Relaxed structures: P4/nmm CaHI(001) on Pm-3m SrTiO3(100)

1 cell of CaHI(001) on 1 of SrTiO3(100), with [010] along [010]; the film is strained by −2.7% and −2.7% in the plane and +5.2% along its normal. The learned potential PET-MAD placed the film on the substrate, for up to three pairs of terminations. DFT then relaxed up to 6 Å on each side of the interface, with the rest of the substrate held and the rest of the film rigid, and the same atoms of each slab alone.

The interface (6 Ca, 6 H, 6 I, 15 O, 5 Sr and 5 Ti atoms), relaxed in r2SCAN+rVV10:
43
Lattice="3.902 0 0 0 3.902 0 0 0 60.48" pbc="T T F"
O 1.989 0.035 7.719
O 0.046 1.979 7.725
Ti 1.89 1.905 7.813
Sr 3.867 3.886 9.553
O 1.97 1.957 9.653
O 1.979 0.001 11.604
Ti 1.908 1.948 11.621
O 0.022 1.952 11.604
Sr 0 0 13.543
O 1.951 1.951 13.543
O 1.951 0 15.494
O 0 1.951 15.494
Ti 1.951 1.951 15.494
Sr 0 0 17.445
O 1.951 1.951 17.445
O 1.951 0 19.396
O 0 1.951 19.396
Ti 1.951 1.951 19.396
Sr 0 0 21.298
O 1.951 1.951 21.339
O 1.95 0.001 23.299
Ti 1.952 1.951 23.346
O 3.901 1.952 23.299
Sr 0 0.001 25.036
O 1.951 1.951 25.254
I 3.878 3.83 28.586
Ca 1.927 1.879 30.194
H 3.878 1.88 31.445
H 1.927 3.83 31.445
Ca 3.878 3.831 32.699
I 1.927 1.88 34.319
I 3.877 3.831 37.737
Ca 1.927 1.88 39.381
H 3.879 1.878 40.635
H 1.926 3.831 40.635
Ca 3.878 3.83 41.889
I 1.927 1.88 43.529
I 3.877 3.831 46.948
Ca 1.927 1.88 48.591
H 3.877 1.879 49.839
H 1.924 3.832 49.839
Ca 3.875 3.832 51.091
I 1.926 1.881 52.732

The strained slab of P4/nmm CaHI(001) alone (6 Ca, 6 H and 6 I atoms), relaxed in r2SCAN+rVV10:
18
Lattice="3.902 0 0 0 3.902 0 0 0 38.4" pbc="T T F"
I 3.877 3.83 7.098
Ca 1.927 1.879 8.741
H 3.879 1.877 9.996
H 1.926 3.83 9.995
Ca 3.877 3.829 11.25
I 1.927 1.879 12.89
I 3.877 3.83 16.308
Ca 1.927 1.879 17.952
H 3.879 1.877 19.206
H 1.926 3.83 19.206
Ca 3.877 3.829 20.46
I 1.927 1.879 22.1
I 3.877 3.83 25.518
Ca 1.927 1.879 27.162
H 3.876 1.879 28.41
H 1.924 3.831 28.409
Ca 3.875 3.831 29.662
I 1.925 1.881 31.302

The interface (6 Ca, 6 H, 6 I, 15 O, 5 Sr and 5 Ti atoms), relaxed in r2SCAN+rVV10:
43
Lattice="3.902 0 0 0 3.902 0 0 0 60.48" pbc="T T F"
O 1.948 1.948 7.87
Sr 0.004 0.002 8.078
O 3.901 1.949 9.816
Ti 1.952 1.952 9.77
O 1.95 3.9 9.815
Sr 0.002 0.001 11.824
O 1.95 1.949 11.781
O 1.951 0 13.716
O 0 1.951 13.716
Ti 1.951 1.951 13.716
Sr 0 0 15.667
O 1.951 1.951 15.667
O 1.951 0 17.618
O 0 1.951 17.618
Ti 1.951 1.951 17.618
Sr 0 0 19.569
O 1.951 1.951 19.569
O 1.947 0.017 21.508
Ti 1.954 1.916 21.496
O 3.899 1.97 21.506
O 1.961 1.97 23.466
Sr 3.883 3.877 23.566
Ti 1.896 1.895 25.314
O 1.978 0.04 25.384
O 0.036 1.981 25.384
I 2.008 2.034 28.492
Ca 0.056 0.083 30.081
H 2.006 0.082 31.331
H 0.055 2.033 31.331
Ca 2.006 2.033 32.579
I 0.054 0.082 34.201
I 2.005 2.034 37.619
Ca 0.054 0.082 39.263
H 2.007 0.081 40.517
H 0.054 2.034 40.517
Ca 2.005 2.033 41.772
I 0.054 0.082 43.412
I 2.005 2.034 46.83
Ca 0.054 0.082 48.474
H 2.004 0.082 49.721
H 0.052 2.034 49.721
Ca 2.003 2.034 50.973
I 0.053 0.084 52.614
